Relaxed structures from a DFT study of the gas-phase reaction MoO2Cl2 + C6H5OH → MoO(OC6H5)(OH)Cl2; second reactant: a molecular model of a phenolic hydroxyl, surface modeled: an oxidised carbon mask, or a resist

They can include metastable forms and fragments. Learned potentials proposed many of the starting structures.

A free molecule (6 C, 2 Cl, 6 H, 1 Mo and 3 O atoms, singlet), relaxed in ωB97X-D3(BJ):
18
pbc="F F F"
Mo 0.139 2.448 1.241
Cl 2.378 2.295 0.763
Cl -1.45 1.093 2.264
O 0.58 2.907 2.99
H 0.671 2.294 3.73
O -0.475 3.871 0.709
O -0.188 1.373 -0.229
C -0.163 0.061 -0.585
C -0.916 -0.331 -1.696
H -1.501 0.419 -2.233
C -0.902 -1.668 -2.087
H -1.49 -1.983 -2.953
C -0.143 -2.603 -1.376
H -0.136 -3.651 -1.687
C 0.606 -2.198 -0.27
H 1.202 -2.927 0.287
C 0.6 -0.864 0.135
H 1.188 -0.537 0.995

The reactants' complex (6 C, 2 Cl, 6 H, 1 Mo and 3 O atoms, singlet), relaxed in ωB97X-D3(BJ):
18
pbc="F F F"
Mo 1.901 -2.509 -1.042
Cl 1.91 -1.262 -2.933
Cl -0.04 -2.821 0.079
O 2.193 -4.023 -1.639
O 3.19 -2.21 -0.035
O 1.464 -0.151 -0.102
H 2.052 -0.108 0.664
C 0.261 0.478 0.176
C -0.035 0.933 1.459
H 0.685 0.799 2.272
C -1.263 1.556 1.694
H -1.499 1.915 2.699
C -2.185 1.712 0.658
H -3.146 2.196 0.846
C -1.871 1.244 -0.621
H -2.587 1.362 -1.438
C -0.646 0.627 -0.871
H -0.385 0.262 -1.866
